Relaxed structures: amorphous SiO2/HfO2 with an oxide layer of 50% Al and 50% Sm

Each slab has the added oxide between SiO2 below and HfO2 above. Learned potentials melted, quenched and relaxed it. DFT then relaxed only its middle, for up to 12 steps.

A slab (Al4Hf24O108Si24Sm4), relaxed in r2SCAN:
164
Lattice="10.5 0 0 0 10.5 0 0 0 29" pbc="T T F"
O 0.125 0.099 5.308
O 0.422 7.996 5.365
O 2.744 9.601 5.515
O 8.546 9.056 5.611
O 8.246 1.367 5.732
Si 1.164 9.407 5.773
O 7.656 3.997 5.916
O 8.871 6.288 5.875
Si 9.131 0.048 6.014
Si 9.46 7.758 6.095
O 4.395 0.877 6.464
O 6.388 6.367 6.452
O 4.925 8.612 6.529
Si 7.792 2.586 6.722
Si 7.702 5.45 6.651
Si 3.871 9.848 6.699
O 3.899 6.18 7.172
Si 5.206 7.167 7.212
O 3.931 3.467 7.276
O 6.352 2.299 7.375
O 1.158 9.436 7.385
Si 4.771 2.083 7.508
O 9.299 10.493 7.644
O 9.624 7.905 7.731
O 8.867 2.793 7.933
Si 3.706 4.853 8.108
Si 10.282 9.322 8.191
O 7.91 5.144 8.256
O 3.472 9.816 8.287
O 2.251 5.004 8.806
O 5.641 7.363 8.777
O 4.45 1.598 9.021
Si 8.786 3.986 9.044
O 4.744 5 9.335
Si 3.87 0.184 9.568
O 10.361 4.175 9.616
O 10.477 9.485 9.767
Si 5.278 6.381 9.998
Si 1.44 4.497 10.092
O 7.792 3.702 10.351
O 4.999 9.857 10.398
O 2.618 0.301 10.627
O 2.481 3.385 10.796
O 6.536 5.939 10.873
O 4.218 7.276 10.887
O 1.554 5.79 11.026
Si 10.109 9.191 11.303
O 8.532 8.803 11.372
Si 6.777 4.426 11.462
Si 4.734 8.69 11.495
O 5.241 3.778 11.663
O 0.631 8.074 11.861
Si 3.683 3.302 11.964
Si 3.001 0.372 12.214
O 6.085 8.316 12.234
Si 0.909 6.523 12.291
O 10.249 10.473 12.292
O 3.9 1.702 12.351
O 10.058 5.737 12.556
O 3.687 9.389 12.567
Si 7.573 8.702 12.664
O 7.498 4.683 12.874
O 3 3.986 13.258
O 1.949 0.458 13.44
Al 8.632 5.857 13.473
O 7.436 10.066 13.537
O 1.918 6.506 13.576
O 8.151 7.573 13.654
Si 0.38 0.045 13.793
O 0.359 9.095 14.544
O 10.244 1.151 14.731
O 5.667 1.129 14.847
Si 6.508 10.304 14.857
Hf 2.291 4.807 14.952
Sm 2.548 8.297 15.011
O 5.355 9.051 15.019
O 9.264 5.855 15.149
O 4.567 6.717 15.633
O 3.97 4.046 15.726
Sm 3.776 1.651 15.797
O 6.783 4.283 15.792
O 1.436 3.215 15.902
Sm 9.17 8.129 15.854
Al 10.433 2.195 16.078
Al 8.448 4.721 16.128
Al 5.296 5.108 16.086
O 1.829 6.459 16.122
Si 5.643 7.857 16.076
O 7.465 9.917 16.122
O 2.461 10.299 16.136
O 7.027 7.045 16.212
O 9.085 3.169 16.442
O 0.335 8.483 17.647
O 5.531 1.202 17.684
O 0.415 1.482 17.68
O 5.539 8.385 17.658
Sm 6.962 3.047 17.85
O 5.569 5.225 17.852
O 8.283 5.254 17.872
O 2.952 1.606 17.988
O 0.428 4.918 17.999
O 2.883 8.374 17.955
Hf 1.737 10.172 18.043
O 8.225 1.199 18.052
O 2.914 4.918 18.098
O 8.194 8.406 18.098
Hf 1.651 6.633 18.193
Hf 6.961 10.186 18.223
Hf 1.653 3.272 18.335
Hf 6.944 6.729 18.419
Hf 4.357 1.426 19.465
Hf 9.567 1.432 19.501
O 5.389 3.175 19.534
Hf 4.319 4.939 19.522
Hf 9.564 4.923 19.509
Hf 4.226 8.436 19.496
Hf 9.651 8.507 19.524
O 0.249 10.228 19.575
O 0.198 6.767 19.662
O 5.475 10.101 19.657
O 0.242 3.123 19.751
O 5.46 6.79 19.793
O 2.926 10.197 19.826
O 8.243 3.241 19.865
O 2.919 6.709 19.933
O 2.918 3.199 19.983
O 8.194 6.637 20.006
O 8.195 10.144 19.987
O 4.082 1.44 21.609
O 9.334 1.442 21.621
O 4.082 4.947 21.614
O 9.333 4.944 21.622
O 4.081 8.44 21.611
O 9.335 8.438 21.621
O 1.555 1.44 21.807
O 6.807 1.441 21.811
O 1.552 4.944 21.801
O 6.808 4.942 21.811
O 1.552 8.438 21.807
O 6.806 8.442 21.813
Hf 2.671 3.193 22.089
Hf 7.924 3.191 22.101
Hf 2.672 6.691 22.093
Hf 7.924 6.693 22.105
Hf 2.67 10.189 22.091
Hf 7.922 10.192 22.103
Hf 0.089 1.44 23.202
Hf 5.332 1.44 23.195
Hf 0.09 4.941 23.202
Hf 5.336 4.942 23.198
Hf 0.087 8.439 23.205
Hf 5.332 8.441 23.199
O 1.237 3.194 23.618
O 4.039 3.192 23.563
O 6.481 3.191 23.622
O 9.294 3.191 23.576
O 1.236 6.686 23.625
O 4.038 6.7 23.572
O 6.48 6.69 23.627
O 9.291 6.697 23.581
O 1.237 10.188 23.624
O 4.039 10.193 23.564
O 6.481 10.192 23.627
O 9.295 10.193 23.574

A slab (Al4Hf24O108Si24Sm4), relaxed in r2SCAN:
164
Lattice="10.5 0 0 0 10.5 0 0 0 29" pbc="T T F"
O 7.008 1.477 5.262
O 7.602 4.289 5.295
O 7.91 9.407 5.348
O 3.692 1.853 5.463
O 8.846 6.849 5.521
O 3.615 4.779 5.563
O 2.352 7.379 5.638
O 5.194 10.15 5.666
O 0.074 8.82 5.871
Si 6.789 10.482 5.907
Si 7.038 2.917 6.032
O 2.514 9.981 5.965
Si 9.007 8.393 6.074
Si 3.836 0.393 6.216
Si 3.943 3.288 6.217
Si 7.943 5.652 6.168
Si 2.973 6.073 6.386
Si 1.629 8.667 6.359
O 6.534 6.389 6.48
O 5.534 3.272 6.573
O 1.665 5.462 7.137
O 8.116 2.613 7.198
O 2.869 3.189 7.447
O 4.109 6.675 7.391
O 8.678 5.124 7.532
O 6.96 10.434 7.528
O 8.649 8.45 7.672
O 3.984 0.674 7.822
O 0.127 3.354 7.75
Si 5.672 6.67 7.811
Si 1.584 4.051 7.915
Si 9.042 3.619 8.046
O 1.655 8.47 7.985
Si 7.398 9.168 8.448
O 6.181 8.06 8.507
O 5.913 5.393 8.779
Si 3.39 0.355 9.297
O 1.557 0.415 9.406
Si 1.595 9.125 9.421
O 1.94 4.398 9.468
O 8.667 3.506 9.597
O 3.204 9.286 9.763
O 8.099 9.531 9.855
O 0.301 8.658 10.209
O 3.971 1.291 10.432
Si 6.042 5.318 10.414
O 0.598 2.595 10.665
O 10.292 5.16 10.738
Si 1.054 4.157 10.78
O 7.631 5.662 10.788
Si 0.839 1.056 10.908
Si 8.791 4.52 10.887
Si 9.365 9.286 10.891
O 5.766 3.869 10.977
O 5.083 6.479 11.086
O 9.96 0.309 11.153
O 2.008 0.743 11.97
Si 3.618 1.12 12.067
O 8.917 8.456 12.132
O 1.762 4.279 12.211
O 8.757 3.726 12.278
O 2.939 7.549 12.422
Si 4.287 6.659 12.507
O 4.577 0.025 12.687
O 3.8 2.576 12.762
Sm 6.633 3.428 12.971
O 4.092 5.118 13.041
Si 3.013 3.945 13.256
O 5.276 7.285 13.609
Al 2.226 8.397 13.787
O 0.5 8.779 13.989
Al 5.646 0.102 14.091
O 6.512 1.585 14.06
Sm 8.922 7.956 14.301
O 6.764 9.217 14.301
Sm 0.063 3.72 14.444
O 2.389 10.082 14.504
O 0.088 1.13 14.563
O 2.304 3.809 14.647
O 9.232 5.632 14.664
Si 5.957 7.915 14.929
Si 0.663 10.139 15.018
O 8.478 3.123 15.068
O 6.048 4.003 15.126
O 2.803 7.606 15.196
O 4.705 0.66 15.515
O 7.061 6.86 15.46
Al 5.698 2.288 15.707
Hf 7.74 4.923 15.788
O 9.512 9.788 15.767
Hf 8.934 1.36 16.021
O 5.085 8.505 16.105
Hf 3.419 9.605 16.31
Al 2.486 6.643 16.606
O 1.258 9.859 16.611
O 6.981 1.479 16.723
O 10.378 2.696 16.683
O 0.761 6.332 16.681
O 4.888 2.891 17.291
O 3.336 5.301 17.31
O 8.413 4.878 17.668
O 3.037 8.012 17.706
O 8.934 7.911 17.865
O 3.796 0.26 17.968
O 9.248 0.716 17.961
Hf 10.333 9.419 18.071
Hf 5.567 1.284 18.325
Hf 10.143 6.164 18.271
Hf 0.381 2.622 18.585
Hf 3.999 4.202 18.698
O 2.331 2.721 18.814
O 0.388 4.527 18.99
O 0.938 0.441 19.141
O 5.963 4.928 19.148
O 0.766 7.773 19.116
O 6.65 10.16 19.081
O 6.96 2.344 19.367
Sm 7.43 7.945 19.51
Hf 2.81 0.798 19.634
Hf 7.693 4.263 19.576
Hf 2.731 7.666 19.632
Hf 8.217 0.771 19.712
O 4.397 2.128 19.959
O 3.667 5.965 20.026
O 8.773 6.013 20.044
O 9.368 2.506 20.078
O 9.126 9.452 20.058
O 3.617 9.399 20.163
O 2.65 0.707 21.766
O 7.899 0.69 21.765
O 2.65 4.201 21.759
O 7.9 4.19 21.76
O 2.649 7.709 21.762
O 7.899 7.693 21.763
O 5.179 0.698 21.958
O 10.429 0.7 21.961
O 5.179 4.198 21.955
O 10.429 4.197 21.961
O 5.179 7.701 21.957
O 10.427 7.702 21.962
Hf 4.064 2.448 22.244
Hf 9.315 2.447 22.247
Hf 4.067 5.949 22.241
Hf 9.317 5.947 22.246
Hf 4.062 9.45 22.248
Hf 9.313 9.45 22.25
Hf 6.648 0.693 23.349
Hf 1.404 4.2 23.347
Hf 6.652 4.193 23.345
Hf 1.401 7.703 23.349
Hf 6.65 7.693 23.348
Hf 1.399 0.703 23.352
O 7.944 2.441 23.718
O 2.697 2.456 23.721
O 7.949 5.937 23.718
O 2.7 5.953 23.713
O 7.944 9.438 23.724
O 2.695 9.454 23.723
O 5.503 2.446 23.772
O 0.254 2.452 23.777
O 5.506 5.946 23.769
O 0.259 5.952 23.772
O 5.502 9.446 23.776
O 0.252 9.455 23.778

A slab (Al4Hf24O108Si24Sm4), relaxed in r2SCAN:
164
Lattice="10.5 0 0 0 10.5 0 0 0 29" pbc="T T F"
O 0.666 5.363 5.233
O 9.705 2.914 5.315
O 2.442 7.147 5.602
O 10.183 0.298 5.742
O 4.953 0.424 5.673
O 7.594 1.298 5.753
O 0.193 8.203 5.839
O 2.316 9.972 5.84
Si 10.303 4.247 6.048
Si 9.18 1.547 6.091
O 4.221 5.457 6.081
Si 0.956 6.766 6.056
O 5.508 2.968 6.209
O 6.653 5.391 6.346
O 4.506 8.368 6.301
Si 0.749 9.684 6.305
Si 6.073 1.426 6.355
Si 3.874 9.891 6.376
O 9.153 5.271 6.507
Si 3.725 6.947 6.538
Si 5.353 4.503 6.726
O 0.578 3.699 7.37
Si 7.882 5.614 7.352
O 9.308 1.839 7.69
O 0.909 6.389 7.655
O 6.154 0.969 7.921
O 0.769 9.697 7.938
O 3.804 10.355 7.94
O 7.91 7.113 8.002
O 3.369 6.848 8.135
O 5.13 4.514 8.347
Si 10.492 2.656 8.465
O 7.689 4.542 8.573
O 1.204 1.643 8.843
Si 2.011 6.292 8.841
Si 4.909 0.551 8.89
Si 0.837 0.109 9.255
Si 6.282 4.752 9.447
O 2.074 4.831 9.6
Si 7.683 7.168 9.639
O 4.363 1.853 9.693
O 9.904 3.377 9.754
O 9.797 10.477 9.795
O 6.331 6.304 9.929
O 1.654 7.34 10.02
O 7.544 8.713 9.999
O 5.492 10.179 10.105
O 1.838 10.282 10.488
O 5.846 3.821 10.663
O 8.794 6.569 10.675
Si 4.738 2.698 11.032
Si 6.69 9.629 10.999
Si 2.144 4.453 11.19
Si 9.485 0.187 11.358
Si 9.776 3.164 11.351
O 3.248 3.312 11.488
O 7.85 0.17 11.633
Si 1.749 7.184 11.63
O 10.093 1.624 11.748
O 8.347 3.453 11.931
O 0.667 4.014 11.861
O 2.559 5.816 11.969
Si 1.588 9.92 12.072
Si 9.203 6.823 12.244
O 0.283 7.001 12.217
O 5.973 8.844 12.208
O 10.446 9.694 12.202
O 2.357 8.498 12.301
O 5.267 2.009 12.378
O 8.354 8.09 12.855
O 2.079 0.381 13.222
O 9.068 5.605 13.304
Si 6.773 8.014 13.355
O 6.441 6.483 13.523
Sm 7.478 2.209 13.592
Sm 3.342 2.051 13.909
Hf 0.452 4.581 14.191
O 9.854 2.841 14.32
O 2.263 3.955 14.398
Al 7.687 5.655 14.462
O 6.578 8.951 14.716
O 4.986 0.805 14.918
O 1.029 6.423 14.924
O 7.365 3.978 14.956
O 3.668 8.437 15.271
Al 4.984 9.562 15.389
O 8.324 0.957 15.539
O 4.954 5.133 15.523
O 10.055 8.747 15.581
O 8.213 6.794 15.703
Sm 1.722 9.418 15.715
Hf 8.292 9.462 15.889
O 2.682 1.11 15.977
O 10.04 4.697 16.003
Sm 3.038 6.079 16.007
Hf 9.357 2.76 16.294
Hf 10.135 6.705 16.459
Al 4.395 1.229 16.731
Hf 6.152 4.305 16.732
O 5.519 2.536 17.039
O 5.043 10.095 17.085
O 0.32 2.034 17.297
O 1.402 7.598 17.304
O 1.944 4.771 17.461
Al 1.875 1.31 17.618
O 8.114 3.822 17.596
O 8.189 9.048 17.718
O 1.64 10.086 17.914
O 3.455 1.721 18.277
O 5.086 7.745 18.316
O 5.135 4.838 18.39
O 9.46 6.407 18.396
Hf 5.176 9.699 19.092
Hf 1.694 8.439 19.153
O 5.851 1.012 19.306
Hf 1.786 4.846 19.337
Hf 5.041 2.753 19.372
Hf 8.46 4.715 19.362
Hf 8.468 7.983 19.406
O 2.83 6.572 19.495
O 7.184 6.326 19.618
Hf 5.035 6.414 19.63
O 10.362 4.255 19.888
O 10.328 8.745 19.861
O 3.375 9.285 19.921
O 6.811 3.696 19.985
O 3.322 3.802 19.992
O 6.82 9.005 19.999
O 1.567 2.448 21.591
O 5.07 2.446 21.586
O 8.569 2.45 21.586
O 1.576 7.699 21.573
O 5.07 7.697 21.584
O 8.569 7.699 21.577
O 1.575 4.974 21.775
O 5.073 4.973 21.776
O 8.573 4.977 21.774
O 1.573 10.228 21.77
O 5.074 10.225 21.782
O 8.571 10.227 21.777
Hf 3.323 3.858 22.07
Hf 6.823 3.86 22.065
Hf 10.322 3.862 22.07
Hf 3.322 9.111 22.062
Hf 6.823 9.111 22.067
Hf 10.322 9.114 22.056
Hf 1.572 1.193 23.171
Hf 5.073 1.196 23.172
Hf 8.573 1.198 23.17
Hf 5.074 6.444 23.166
Hf 8.574 6.449 23.162
Hf 1.575 6.45 23.159
O 3.322 2.49 23.546
O 6.82 2.491 23.541
O 10.316 2.494 23.547
O 3.317 7.742 23.537
O 6.826 7.739 23.539
O 10.324 7.745 23.526
O 3.319 0.048 23.59
O 6.825 0.048 23.598
O 10.325 0.05 23.587
O 3.325 5.3 23.591
O 6.824 5.298 23.59
O 10.325 5.305 23.589

A slab (Al4Hf24O108Si24Sm4), relaxed in r2SCAN:
164
Lattice="10.5 0 0 0 10.5 0 0 0 29" pbc="T T F"
O 6.724 8.22 5.241
O 9.567 7.525 5.263
O 1.742 6.793 5.718
O 4.538 7.1 5.762
Si 8.147 7.855 6.03
Si 0.199 6.823 6.241
Si 5.357 8.448 6.179
O 7.968 3.675 6.411
O 10.166 5.298 6.49
Si 3.17 6.574 6.49
O 4.016 9.436 6.521
O 6.979 1.038 6.703
O 5.403 3.307 6.691
O 3.407 5.007 6.742
O 8.493 9.266 6.812
O 7.877 6.436 6.875
Si 6.842 2.643 7.039
Si 8.683 5.002 7.096
O 6.141 8.973 7.537
Si 7.304 10.127 7.524
O 0.11 7.643 7.643
Si 4.506 4.257 7.658
O 3.148 7.397 7.895
Si 3.329 9.028 7.97
O 1.824 9.548 8.22
O 6.963 2.756 8.649
O 5.345 5.358 8.571
O 3.683 3.305 8.669
O 8.854 4.557 8.67
Si 0.592 8.653 8.806
O 7.638 0.006 9.051
O 9.391 1.949 9.296
O 4.172 9.455 9.286
O 10.077 9.801 9.29
Si 8.335 3.183 9.39
Si 9.039 0.403 9.767
Si 5.681 6.037 10.031
O 0.964 7.816 10.134
Si 3.641 3.077 10.264
O 7.189 6.585 10.303
O 4.613 7.171 10.364
Si 4.348 8.737 10.709
O 5.078 2.522 10.834
O 2.561 2.029 10.869
O 7.77 3.282 10.901
O 3.162 4.505 10.867
O 5.627 4.926 11.2
O 8.94 0.35 11.376
Si 6.248 3.481 11.467
Si 0.38 7.194 11.511
O 9.296 7.276 11.479
O 5.655 9.36 11.46
O 0.899 5.654 11.552
O 3.123 8.902 11.701
Si 7.88 6.591 11.813
Si 2.337 5.154 12.082
O 0.693 1.238 12.44
Si 2.1 1.988 12.419
O 8.004 5.215 12.62
Si 9.723 0.655 12.755
O 7.095 7.608 12.812
O 1.907 3.661 12.924
O 3.088 6.286 12.899
O 0.896 7.929 12.871
Si 6.126 8.871 12.931
O 6.336 3.13 13.029
Al 2.915 8.045 13.196
O 3.127 1.43 13.489
O 8.909 1.691 13.681
O 9.857 9.782 13.675
O 6.783 10.145 13.689
O 4.788 8.446 13.847
Hf 8.179 3.716 13.96
O 10.101 4.178 14.033
Sm 5.348 1.316 14.061
Si 1.085 3.866 14.499
Si 0.434 8.628 14.473
O 2.09 8.966 14.555
O 1.996 5.047 15.088
O 0.068 7.201 15.229
O 1.201 2.485 15.252
O 6.993 2.071 15.439
Sm 8.393 0.198 15.497
O 4.288 0.039 15.615
O 7.732 4.792 15.57
Al 5.048 8.954 15.59
Sm 2.107 0.532 15.687
O 0.075 9.542 15.917
O 6.756 9.082 16.127
Al 1.168 6.104 16.183
O 10.389 4.983 16.647
Al 8.811 5.706 16.569
O 4.264 7.808 16.62
Sm 6.846 3.156 17.399
O 9.072 2.023 17.54
O 8.726 7.255 17.518
O 1.579 7.242 17.561
O 4.846 1.93 17.765
O 1.754 2.068 17.842
O 8.723 9.897 17.844
O 5.002 4.587 17.89
O 1.801 9.866 17.859
O 1.881 4.625 17.991
Hf 10.473 8.673 17.96
Hf 0.016 3.368 18.09
O 8.514 4.659 18.064
Hf 7.044 8.733 18.093
Hf 3.389 8.556 18.171
O 5.189 9.607 18.235
Hf 3.439 3.272 18.376
O 6.748 7.064 19.171
O 6.971 1.793 19.314
Hf 5.19 0.744 19.43
Hf 8.754 0.831 19.386
Hf 1.635 5.989 19.43
O 3.506 7.031 19.427
Hf 1.701 0.737 19.489
Hf 5.218 5.733 19.485
Hf 8.6 5.988 19.491
O 10.395 7.166 19.468
O 10.473 1.945 19.698
O 10.489 9.85 19.738
O 10.459 4.627 19.822
O 3.428 1.885 19.851
O 7.107 9.827 19.888
O 3.353 9.851 19.927
O 3.457 4.561 19.987
O 6.909 4.687 20.009
O 1.692 0.508 21.576
O 5.204 0.509 21.573
O 8.697 0.515 21.573
O 1.7 5.758 21.568
O 5.195 5.76 21.57
O 8.696 5.763 21.567
O 1.698 3.228 21.764
O 5.197 3.23 21.76
O 8.697 3.235 21.768
O 1.695 8.48 21.765
O 5.196 8.482 21.769
O 8.696 8.485 21.764
Hf 3.447 4.346 22.051
Hf 6.946 4.349 22.05
Hf 10.448 4.347 22.05
Hf 3.446 9.594 22.056
Hf 6.946 9.601 22.058
Hf 10.446 9.6 22.057
Hf 1.696 1.761 23.158
Hf 5.197 1.763 23.155
Hf 8.696 1.762 23.159
Hf 1.695 7.008 23.154
Hf 5.195 7.009 23.157
Hf 8.695 7.013 23.152
O 3.448 0.466 23.525
O 6.95 0.468 23.533
O 10.444 0.467 23.534
O 3.446 5.714 23.526
O 6.945 5.717 23.525
O 10.448 5.716 23.522
O 3.447 2.908 23.581
O 6.944 2.911 23.579
O 10.447 2.91 23.582
O 3.443 8.156 23.584
O 6.946 8.158 23.582
O 10.444 8.158 23.581

A slab (Al4Hf24O108Si24Sm4), relaxed in r2SCAN:
164
Lattice="10.5 0 0 0 10.5 0 0 0 29" pbc="T T F"
O 8.241 4.316 5.276
O 5.349 4.508 5.409
O 0.232 5.026 5.395
O 10.277 2.437 5.798
O 2.716 5.594 5.809
O 0.695 7.567 5.866
Si 9.689 3.949 5.981
O 0.072 10.287 6.044
Si 6.854 4.629 6.091
O 8.18 1.117 6.238
Si 1.188 6.043 6.213
O 2.595 9.152 6.225
Si 3.985 4.705 6.334
O 5.634 1.477 6.457
Si 0.996 9.025 6.532
Si 9.772 1.103 6.596
O 3.477 3.138 6.573
O 6.851 6.189 6.601
O 5.046 8.304 7.037
Si 7.044 1.832 7.153
O 6.988 3.467 7.242
Si 4.295 1.884 7.27
Si 3.743 9.258 7.374
Si 5.669 6.847 7.54
O 3.729 0.395 7.587
O 9.613 4.097 7.609
O 4.532 5.652 7.585
O 0.929 5.877 7.824
O 0.747 9.041 8.143
O 9.845 1.242 8.247
O 7.288 1.22 8.649
Si 10.188 5.199 8.647
O 4.702 2.615 8.654
O 3.22 8.6 8.767
O 8.946 6.193 8.932
O 6.398 7.083 8.965
Si 8.699 1.526 9.411
Si 1.786 9.134 9.389
Si 7.852 7.121 9.64
O 8.386 8.661 9.616
O 2.093 0.146 9.918
O 3.105 4.3 9.899
O 0.437 4.622 9.977
Si 4.323 3.255 10.067
O 8.355 2.933 10.185
O 9.04 0.472 10.611
O 5.723 3.868 10.611
O 1.1 8.331 10.604
Si 1.84 4.687 10.832
O 4.616 10.33 10.79
O 3.67 2.13 11.033
Si 8.443 9.536 10.968
Si 3.168 0.58 11.058
Si 7.072 3.159 11.236
O 7.771 6.732 11.216
O 2.201 6.174 11.346
O 6.547 1.641 11.565
O 6.958 9.584 11.663
Si 5.812 0.239 11.79
Si 1.176 7.299 11.852
O 10.266 6.482 12.13
O 1.792 3.779 12.175
O 9.186 8.769 12.195
Si 8.827 7.161 12.379
O 2.625 0.27 12.51
O 7.509 3.968 12.525
O 1.601 7.973 13.217
O 5.385 0.068 13.34
O 10.173 3.697 13.648
Si 1.293 3.648 13.717
O 8.116 6.915 13.807
Sm 6.798 8.973 14.291
Sm 3.432 0.887 14.376
O 1.573 2.172 14.357
Sm 8.319 4.554 14.422
O 2.094 4.657 14.725
O 7.666 2.213 14.905
Al 1.727 8.067 14.895
Sm 9.879 1.688 15.097
O 8.556 9.903 15.053
O 2.923 9.407 15.172
O 2.89 7.035 15.8
O 0.253 7.712 15.813
O 5.592 7.754 15.846
O 5.635 0.488 15.912
Si 6.452 1.926 15.892
O 5.504 3.248 15.904
Al 3.988 8.38 16.048
Al 9.78 9.159 15.984
O 0.427 10.483 16.111
O 9.807 3.702 16.16
Al 2.675 5.358 16.179
O 3.978 5.116 17.448
O 6.873 1.905 17.538
O 1.478 5.396 17.513
O 6.641 5.476 17.732
O 9.448 8.9 17.712
O 4.217 8.967 17.702
O 9.513 1.759 17.783
O 1.513 2.049 17.766
Hf 0.145 3.702 17.906
Hf 5.504 3.701 17.944
O 9.491 5.591 17.945
O 6.786 9.004 17.865
O 4.334 1.903 17.981
Hf 5.765 7.272 18.022
O 1.489 8.941 17.97
Hf 5.596 0.19 18.128
Hf 0.486 0.28 18.141
Hf 0.339 7.195 18.075
Hf 8.23 1.94 19.301
Hf 2.881 2.061 19.335
Hf 2.923 5.378 19.3
Hf 8.109 5.403 19.324
O 7.029 3.621 19.388
Hf 2.936 8.923 19.356
Hf 8.234 8.984 19.351
O 7.079 0.287 19.548
O 1.77 3.786 19.549
O 1.837 7.071 19.507
O 7.133 7.203 19.54
O 1.929 0.266 19.602
O 4.405 7.137 19.598
O 9.547 3.651 19.702
O 4.358 3.803 19.731
O 4.421 0.009 19.775
O 9.642 0.134 19.773
O 9.669 7.354 19.779
O 3.243 1.945 21.426
O 8.492 1.939 21.427
O 3.241 5.44 21.426
O 8.491 5.442 21.426
O 3.24 8.939 21.425
O 8.491 8.941 21.427
O 0.522 1.94 21.622
O 5.77 1.94 21.624
O 0.52 5.436 21.623
O 5.77 5.442 21.621
O 0.518 8.939 21.623
O 5.771 8.941 21.623
Hf 4.659 0.19 21.907
Hf 9.907 0.19 21.909
Hf 4.656 3.691 21.909
Hf 9.907 3.687 21.909
Hf 4.656 7.191 21.908
Hf 9.906 7.187 21.908
Hf 1.994 1.939 23.012
Hf 7.244 1.94 23.013
Hf 1.994 5.437 23.012
Hf 7.242 5.44 23.011
Hf 1.993 8.938 23.01
Hf 7.245 8.94 23.014
O 0.849 0.19 23.435
O 3.29 0.191 23.378
O 6.098 0.19 23.438
O 8.541 0.193 23.384
O 0.847 3.688 23.439
O 3.29 3.693 23.384
O 6.097 3.691 23.436
O 8.538 3.691 23.381
O 0.85 7.188 23.433
O 3.291 7.19 23.383
O 6.099 7.192 23.435
O 8.542 7.19 23.384

A slab (Al4Hf24O108Si24Sm4), relaxed in r2SCAN:
164
Lattice="10.5 0 0 0 10.5 0 0 0 29" pbc="T T F"
O 6.974 1.133 5.215
O 1.548 0.157 5.439
O 4.211 0.313 5.396
O 9.504 0.503 5.405
O 8.792 3.213 5.405
Si 8.408 1.641 5.803
O 10.424 8.464 5.933
Si 5.689 0.572 6.066
Si 2.854 0.858 6.111
O 9.564 5.928 6.053
Si 0.152 10.073 6.098
O 3.076 2.492 6.186
Si 8.686 4.574 6.35
O 7.142 5.053 6.332
O 6.045 9.573 6.56
Si 9.586 7.378 6.83
O 4.683 4.481 6.948
O 8.088 7.968 6.929
O 5.433 1.809 7.102
Si 4.251 2.934 7.248
O 8.391 1.663 7.438
Si 5.97 5.375 7.395
O 5.741 6.997 7.474
Si 6.633 8.383 7.473
O 2.651 0.529 7.721
O 0.215 10.229 7.734
O 0.504 2.255 7.776
O 9.149 4.119 7.844
Si 9.465 2.589 8.24
Si 1.196 0.878 8.355
O 10.138 7.206 8.363
O 3.826 2.789 8.787
O 6.43 4.784 8.831
O 6.766 9.087 8.915
O 9.158 2.533 9.784
Si 10.22 6.844 9.946
O 5.256 0.711 10.005
O 1.103 0.926 9.976
Si 4.555 2.226 10.15
Si 6.147 9.849 10.198
O 10.045 5.204 10.328
O 3.675 6.536 10.377
Si 6.526 4.612 10.466
O 1.16 7.173 10.475
O 9.167 7.942 10.636
O 5.662 3.275 10.703
Si 9.443 3.758 10.837
O 5.314 8.678 10.964
O 7.494 10.161 11.033
O 3.41 2.29 11.245
O 7.935 4.236 11.23
O 6.088 6.02 11.206
Si 4.881 7.125 11.259
Si 0.471 1.136 11.483
Si 8.763 9.267 11.498
Al 2.435 6.961 11.567
O 9.915 10.402 11.707
O 10.435 2.737 11.763
O 1.642 0.838 12.602
O 3.949 7.379 12.629
Al 2.996 1.943 12.835
O 1.489 7.856 12.917
O 8.231 8.61 12.916
O 1.614 5.389 13.42
O 9.767 6.457 13.384
O 4.263 0.928 13.547
Sm 3.021 9.347 13.766
Si 0.797 6.744 13.858
Si 8.508 7.332 13.861
O 2.749 3.12 14.107
O 7.167 6.438 14.113
Si 1.635 4.204 14.567
Si 5.177 0.664 14.859
O 0.154 3.745 14.937
O 6.779 1.011 14.976
O 5.042 9.556 15.048
O 6.498 3.856 15.061
O 8.884 8.03 15.284
O 1.594 9.77 15.331
Si 6.938 5.416 15.385
O 0.925 7.124 15.421
O 2.31 4.816 15.908
Al 7.054 2.453 16.018
Sm 7.111 9.238 16.035
O 4.659 1.515 16.129
O 8.409 5.356 16.103
Sm 4.274 3.795 16.163
O 5.667 5.961 16.232
Hf 0.072 8.986 16.179
Al 9.62 4.039 16.279
O 9.062 10.341 16.308
O 8.682 2.578 16.61
O 6.299 2.806 17.657
O 10.294 4.867 17.724
Sm 1.886 6.244 17.666
O 6.999 0.164 17.905
O 10.414 7.679 17.876
O 0.452 10.19 17.92
Hf 9.151 0.957 17.995
O 3.857 5.045 17.979
O 3.76 7.652 17.991
O 7.155 7.849 17.95
O 0.297 2.228 18.079
O 3.449 2.48 18.112
O 3.546 10.389 18.079
Hf 5.181 1.119 18.333
O 7.105 5.268 18.301
Hf 8.812 6.267 18.393
Hf 5.364 6.352 18.373
Hf 1.935 1.032 18.554
Hf 0.076 3.674 19.54
O 1.753 4.809 19.513
O 8.945 10.075 19.544
Hf 7.026 3.711 19.567
Hf 3.538 3.83 19.635
Hf 0.199 8.867 19.603
Hf 3.604 8.906 19.551
Hf 7.12 9.101 19.582
O 8.692 2.313 19.733
O 5.362 10.108 19.774
O 5.31 4.881 19.938
O 8.934 4.867 19.873
O 1.827 7.59 19.936
O 5.356 2.303 20.01
O 5.417 7.608 20.021
O 8.866 7.559 20.01
O 1.858 10.122 19.984
O 1.848 2.332 20.113
O 0.096 3.449 21.688
O 3.589 3.449 21.685
O 7.1 3.447 21.688
O 0.095 8.698 21.681
O 3.592 8.697 21.68
O 7.1 8.697 21.682
O 0.093 0.921 21.883
O 3.591 0.92 21.88
O 7.097 0.919 21.877
O 0.092 6.168 21.881
O 3.595 6.169 21.881
O 7.093 6.167 21.877
Hf 1.842 2.036 22.172
Hf 5.344 2.034 22.164
Hf 8.845 2.038 22.169
Hf 1.842 7.283 22.162
Hf 5.345 7.284 22.165
Hf 8.844 7.285 22.163
Hf 0.093 4.698 23.274
Hf 3.592 4.697 23.272
Hf 7.093 4.7 23.271
Hf 0.093 9.945 23.268
Hf 3.592 9.945 23.267
Hf 7.095 9.948 23.267
O 1.845 3.402 23.648
O 5.34 3.402 23.636
O 8.848 3.403 23.646
O 1.846 8.648 23.637
O 5.345 8.652 23.636
O 8.847 8.652 23.638
O 1.842 0.591 23.698
O 5.344 0.593 23.69
O 8.843 0.595 23.697
O 1.842 5.845 23.695
O 5.345 5.845 23.698
O 8.839 5.846 23.695
